Relaxed structures from a DFT study of In on Hf's site next to N on O's site in HfO2 (P21/c); at a 3-fold site of O

They can include metastable forms, forms that only their symmetry keeps from distorting, and reference structures, such as a clean host or a free molecule. Many lattices were held, and may come from another functional. Learned potentials proposed many of the starting structures, and made any amorphous part.

A supercell with the defect (31 Hf, 1 In, 1 N and 63 O atoms, charge +3, net moment 1 μB), relaxed in r2SCAN:
96
Lattice="1.7293 0 -10.4475 9.3624 0 5.2101 -5.1136 -10.3633 0.0068" pbc="T T T"
Hf 0.361 -2.433 -9.365
O -1.343 -8.498 -9.299
In -2.57 -10.358 -8.987
O -1.016 -6.489 -8.486
O 4.402 -0.77 -8.523
N -1.557 -7.73 -8.208
O 1.006 -3.913 -7.951
O 1.089 -9.048 -7.949
O 1.485 -6.498 -7.766
O 1.505 -1.419 -7.71
O 3.368 -4.265 -7.041
Hf 5.058 -5.377 -6.758
Hf -0.009 -5.356 -6.669
Hf 5.306 -0.308 -6.718
Hf 2.22 -7.988 -6.309
Hf 7.333 -2.887 -6.32
Hf 2.202 -2.787 -6.295
O 3.92 -6.9 -6.017
O 3.866 -1.553 -5.998
O -1.277 -6.775 -5.916
O 0.65 -9.127 -5.37
O 5.805 -9.076 -5.37
O 0.635 -3.923 -5.329
O 5.686 -3.908 -5.327
O 1.101 -6.455 -5.125
O 6.225 -6.429 -5.1
O 6.27 -1.304 -5.117
O 1.107 -1.239 -5.105
O -2.067 -8.841 -4.683
O 8.085 -3.638 -4.475
O 2.968 -8.661 -4.425
O 2.937 -3.438 -4.423
Hf -0.46 -7.58 -4.151
Hf 4.66 -7.568 -4.128
Hf -0.449 -2.377 -4.131
Hf 4.62 -2.321 -4.131
Hf 1.787 -10.167 -3.691
Hf -3.372 -10.133 -3.7
Hf 1.762 -4.963 -3.702
Hf 6.712 -4.909 -3.707
O 3.459 -6.052 -3.437
O 3.433 -0.88 -3.358
O 8.596 -0.904 -3.416
O -1.726 -6.212 -3.33
O 0.21 -9.043 -2.74
O 0.164 -3.862 -2.73
O 5.264 -3.803 -2.723
O 5.497 -9.053 -2.617
O 0.676 -6.522 -2.531
O 5.697 -6.435 -2.497
O 0.684 -1.323 -2.515
O 5.789 -1.322 -2.511
O 7.634 -4.311 -1.901
O 2.554 -9.486 -1.834
O -2.588 -9.384 -1.795
O 2.474 -4.293 -1.818
Hf -0.88 -5.425 -1.54
Hf 4.16 -5.351 -1.518
Hf 4.211 -0.219 -1.538
Hf 9.36 -0.231 -1.52
Hf 1.375 -7.996 -1.158
Hf 1.293 -2.795 -1.102
Hf 6.452 -2.805 -1.093
Hf 6.339 -7.831 -1.039
O 3.057 -6.906 -0.821
O 2.994 -1.655 -0.755
O 8.157 -1.716 -0.802
O -2.078 -6.875 -0.643
O -0.234 -9.095 -0.129
O 4.842 -9.072 -0.091
O -0.242 -3.961 -0.114
O 4.858 -3.905 -0.108
O 0.156 -1.348 0.038
O 0.341 -6.429 0.074
O 5.339 -6.437 0.114
O 5.358 -1.253 0.099
O 2.035 -8.632 0.791
O 7.223 -3.522 0.755
O 2.055 -3.407 0.815
Hf -1.036 -7.584 1.019
Hf 3.742 -7.564 1.092
Hf 3.777 -2.353 1.078
Hf 0.941 -10.179 1.512
Hf 6.013 -4.956 1.517
Hf 0.906 -4.913 1.516
O 2.589 -6.039 1.812
O 7.734 -0.889 1.805
O 4.434 -9.018 2.487
O 4.44 -3.856 2.497
O 4.895 -6.511 2.719
O 4.986 -1.377 2.723
O 1.643 -9.503 3.417
O 6.781 -4.332 3.362
Hf 8.465 -0.232 3.69
Hf 5.528 -7.911 4.072
O 7.249 -1.74 4.414

A supercell with the defect (31 Hf, 1 In, 1 N and 63 O atoms, charge +3, net moment 1 μB), relaxed in HSE06:
96
Lattice="1.7293 0 -10.4475 9.3624 0 5.2101 -5.1136 -10.3633 0.0068" pbc="T T T"
Hf 0.356 -2.435 -9.363
O -1.341 -8.499 -9.265
In -2.574 -10.361 -8.983
O -1.024 -6.506 -8.478
O 4.39 -0.783 -8.509
N -1.567 -7.722 -8.204
O 1.105 -9.057 -7.957
O 1.017 -3.917 -7.958
O 1.471 -6.502 -7.764
O 1.496 -1.418 -7.702
O 3.379 -4.251 -7.059
Hf 5.053 -5.378 -6.76
Hf -0.01 -5.355 -6.667
Hf 5.308 -0.316 -6.717
Hf 2.225 -7.993 -6.31
Hf 7.34 -2.889 -6.32
Hf 2.209 -2.787 -6.296
O 3.909 -6.884 -5.998
O 3.865 -1.55 -5.986
O -1.283 -6.764 -5.907
O 0.66 -9.128 -5.38
O 5.823 -9.078 -5.374
O 0.646 -3.923 -5.337
O 5.699 -3.91 -5.333
O 1.091 -6.456 -5.121
O 6.215 -6.433 -5.096
O 6.259 -1.305 -5.112
O 1.098 -1.239 -5.099
O -2.066 -8.84 -4.691
O 8.09 -3.647 -4.487
O 2.982 -8.681 -4.447
O 2.947 -3.451 -4.439
Hf -0.466 -7.578 -4.153
Hf 4.655 -7.565 -4.131
Hf -0.453 -2.377 -4.131
Hf 4.615 -2.32 -4.132
Hf 1.792 -10.167 -3.69
Hf -3.367 -10.131 -3.702
Hf 1.765 -4.963 -3.703
Hf 6.714 -4.907 -3.71
O 3.446 -6.069 -3.42
O 8.585 -0.921 -3.397
O -1.731 -6.218 -3.319
O 3.427 -0.888 -3.347
O 0.223 -9.042 -2.748
O 0.174 -3.864 -2.737
O 5.275 -3.803 -2.732
O 5.505 -9.056 -2.616
O 0.667 -6.52 -2.526
O 5.685 -6.429 -2.494
O 0.675 -1.321 -2.507
O 5.779 -1.319 -2.506
O 2.567 -9.467 -1.855
O 7.643 -4.303 -1.916
O -2.582 -9.375 -1.807
O 2.486 -4.275 -1.838
Hf -0.884 -5.428 -1.541
Hf 4.154 -5.35 -1.52
Hf 4.206 -0.218 -1.539
Hf 9.357 -0.23 -1.519
Hf 1.381 -7.995 -1.16
Hf 1.297 -2.795 -1.101
Hf 6.458 -2.805 -1.094
Hf 6.337 -7.824 -1.04
O 3.046 -6.888 -0.804
O 8.146 -1.7 -0.783
O 2.987 -1.642 -0.741
O -2.08 -6.876 -0.635
O -0.226 -9.091 -0.136
O 4.85 -9.069 -0.095
O -0.231 -3.963 -0.12
O 4.87 -3.902 -0.117
O 0.149 -1.352 0.047
O 0.334 -6.433 0.08
O 5.331 -6.439 0.118
O 5.348 -1.253 0.106
O 7.232 -3.534 0.739
O 2.049 -8.652 0.769
O 2.069 -3.427 0.795
Hf -1.035 -7.589 1.017
Hf 3.739 -7.566 1.09
Hf 3.773 -2.353 1.076
Hf 0.95 -10.18 1.511
Hf 6.02 -4.955 1.514
Hf 0.911 -4.914 1.515
O 2.577 -6.059 1.831
O 7.725 -0.908 1.825
O 4.445 -9.018 2.481
O 4.452 -3.861 2.49
O 4.887 -6.512 2.725
O 4.978 -1.379 2.73
O 6.791 -4.321 3.348
O 1.66 -9.488 3.398
Hf 8.464 -0.235 3.692
Hf 5.53 -7.911 4.067
O 7.24 -1.728 4.433

A supercell with the defect (31 Hf, 1 In, 1 N and 63 O atoms, charge +3, net moment 1 μB), relaxed in PBEsol:
96
Lattice="1.7293 0 -10.4475 9.3624 0 5.2101 -5.1136 -10.3633 0.0068" pbc="T T T"
Hf 0.361 -2.428 -9.364
O -1.354 -8.495 -9.283
In -2.571 -10.359 -8.984
O -1.022 -6.49 -8.478
O 4.407 -0.771 -8.525
N -1.558 -7.727 -8.192
O 1.089 -9.049 -7.944
O 1.009 -3.909 -7.945
O 1.48 -6.497 -7.763
O 1.503 -1.42 -7.711
O 3.372 -4.267 -7.042
Hf 5.062 -5.383 -6.76
Hf -0.006 -5.358 -6.666
Hf 5.311 -0.311 -6.715
Hf 2.217 -7.992 -6.308
Hf 7.332 -2.893 -6.321
Hf 2.202 -2.793 -6.296
O 3.92 -6.903 -6.017
O 3.868 -1.556 -6
O -1.277 -6.77 -5.913
O 0.651 -9.13 -5.363
O 5.807 -9.077 -5.374
O 0.637 -3.923 -5.324
O 5.685 -3.908 -5.328
O 1.102 -6.454 -5.122
O 6.227 -6.429 -5.107
O 6.273 -1.305 -5.117
O 1.108 -1.239 -5.106
O -2.065 -8.833 -4.677
O 8.087 -3.637 -4.475
O 2.97 -8.66 -4.427
O 2.94 -3.438 -4.423
Hf -0.458 -7.573 -4.147
Hf 4.663 -7.565 -4.129
Hf -0.446 -2.372 -4.13
Hf 4.622 -2.316 -4.133
Hf 1.783 -10.161 -3.69
Hf -3.372 -10.126 -3.703
Hf 1.761 -4.958 -3.701
Hf 6.708 -4.904 -3.71
O 3.459 -6.052 -3.437
O 3.433 -0.877 -3.362
O 8.592 -0.903 -3.414
O -1.726 -6.208 -3.329
O 0.21 -9.041 -2.735
O 0.164 -3.862 -2.726
O 5.264 -3.801 -2.723
O 5.493 -9.051 -2.622
O 0.675 -6.523 -2.53
O 5.698 -6.434 -2.505
O 0.683 -1.324 -2.517
O 5.787 -1.323 -2.513
O 7.636 -4.311 -1.903
O 2.555 -9.485 -1.834
O -2.588 -9.386 -1.798
O 2.477 -4.295 -1.819
Hf -0.879 -5.432 -1.537
Hf 4.163 -5.357 -1.519
Hf 4.211 -0.224 -1.538
Hf 9.36 -0.234 -1.52
Hf 1.37 -8.001 -1.155
Hf 1.29 -2.801 -1.103
Hf 6.451 -2.81 -1.095
Hf 6.346 -7.834 -1.048
O 3.053 -6.907 -0.822
O 2.992 -1.66 -0.759
O 8.156 -1.716 -0.8
O -2.08 -6.883 -0.641
O -0.235 -9.098 -0.124
O 4.847 -9.073 -0.096
O -0.242 -3.962 -0.111
O 4.861 -3.906 -0.108
O 0.155 -1.348 0.036
O 0.339 -6.429 0.077
O 5.341 -6.435 0.105
O 5.357 -1.253 0.097
O 2.037 -8.631 0.79
O 7.226 -3.519 0.755
O 2.058 -3.409 0.812
Hf -1.039 -7.584 1.023
Hf 3.747 -7.559 1.087
Hf 3.779 -2.35 1.076
Hf 0.937 -10.174 1.511
Hf 6.013 -4.951 1.513
Hf 0.905 -4.91 1.517
O 2.587 -6.041 1.812
O 7.731 -0.888 1.804
O 4.433 -9.018 2.484
O 4.443 -3.857 2.496
O 4.896 -6.514 2.709
O 4.987 -1.38 2.721
O 1.643 -9.505 3.416
O 6.782 -4.335 3.363
Hf 8.466 -0.236 3.688
Hf 5.524 -7.916 4.066
O 7.249 -1.741 4.414

A supercell with the defect (31 Hf, 1 In, 1 N and 63 O atoms, charge +3, net moment 1 μB), relaxed in RPBE:
96
Lattice="1.7293 0 -10.4475 9.3624 0 5.2101 -5.1136 -10.3633 0.0068" pbc="T T T"
Hf 0.365 -2.43 -9.368
O -1.34 -8.503 -9.298
In -2.564 -10.357 -8.987
O -1.009 -6.484 -8.486
O 4.422 -0.747 -8.544
N -1.54 -7.738 -8.193
O 1.075 -9.037 -7.939
O 0.991 -3.906 -7.944
O 1.504 -6.49 -7.767
O 1.519 -1.419 -7.719
O 3.354 -4.287 -7.013
Hf 5.062 -5.378 -6.757
Hf -0.008 -5.355 -6.668
Hf 5.302 -0.297 -6.718
Hf 2.218 -7.984 -6.31
Hf 7.329 -2.887 -6.322
Hf 2.197 -2.787 -6.295
O 3.944 -6.932 -6.049
O 3.861 -1.546 -6.014
O -1.28 -6.77 -5.913
O 0.641 -9.125 -5.362
O 5.798 -9.075 -5.364
O 0.624 -3.925 -5.32
O 5.667 -3.903 -5.322
O 1.113 -6.454 -5.129
O 6.24 -6.422 -5.109
O 6.283 -1.301 -5.123
O 1.118 -1.236 -5.112
O -2.048 -8.871 -4.707
O 8.081 -3.633 -4.462
O 2.952 -8.632 -4.393
O 2.922 -3.416 -4.398
Hf -0.458 -7.583 -4.151
Hf 4.668 -7.572 -4.126
Hf -0.446 -2.375 -4.131
Hf 4.622 -2.318 -4.134
Hf 1.783 -10.166 -3.693
Hf -3.372 -10.13 -3.702
Hf 1.762 -4.964 -3.702
Hf 6.705 -4.906 -3.706
O 3.482 -6.023 -3.47
O 3.437 -0.873 -3.368
O 8.612 -0.879 -3.444
O -1.737 -6.227 -3.33
O 0.196 -9.044 -2.734
O 0.149 -3.862 -2.726
O 5.247 -3.8 -2.714
O 5.487 -9.054 -2.618
O 0.687 -6.527 -2.541
O 5.706 -6.441 -2.504
O 0.697 -1.326 -2.522
O 5.802 -1.326 -2.52
O 7.624 -4.32 -1.888
O 2.532 -9.518 -1.802
O -2.588 -9.385 -1.791
O 2.454 -4.325 -1.786
Hf -0.878 -5.428 -1.542
Hf 4.165 -5.356 -1.516
Hf 4.215 -0.223 -1.539
Hf 9.362 -0.232 -1.522
Hf 1.37 -7.999 -1.159
Hf 1.289 -2.796 -1.104
Hf 6.448 -2.808 -1.093
Hf 6.346 -7.844 -1.044
O 3.077 -6.941 -0.855
O 3.001 -1.672 -0.774
O 8.174 -1.742 -0.829
O -2.076 -6.875 -0.643
O -0.247 -9.103 -0.125
O 4.834 -9.076 -0.087
O -0.256 -3.963 -0.109
O 4.843 -3.909 -0.1
O 0.163 -1.342 0.028
O 0.357 -6.421 0.064
O 5.349 -6.437 0.107
O 5.371 -1.253 0.092
O 2.006 -8.595 0.826
O 7.215 -3.511 0.774
O 2.031 -3.37 0.847
Hf -1.028 -7.577 1.019
Hf 3.742 -7.561 1.091
Hf 3.778 -2.351 1.08
Hf 0.932 -10.177 1.513
Hf 6.008 -4.958 1.516
Hf 0.904 -4.908 1.517
O 2.612 -6.003 1.778
O 7.75 -0.859 1.774
O 4.421 -9.017 2.491
O 4.428 -3.851 2.503
O 4.904 -6.514 2.708
O 4.994 -1.375 2.716
O 1.621 -9.533 3.448
O 6.77 -4.349 3.377
Hf 8.467 -0.228 3.688
Hf 5.529 -7.91 4.071
O 7.264 -1.76 4.385
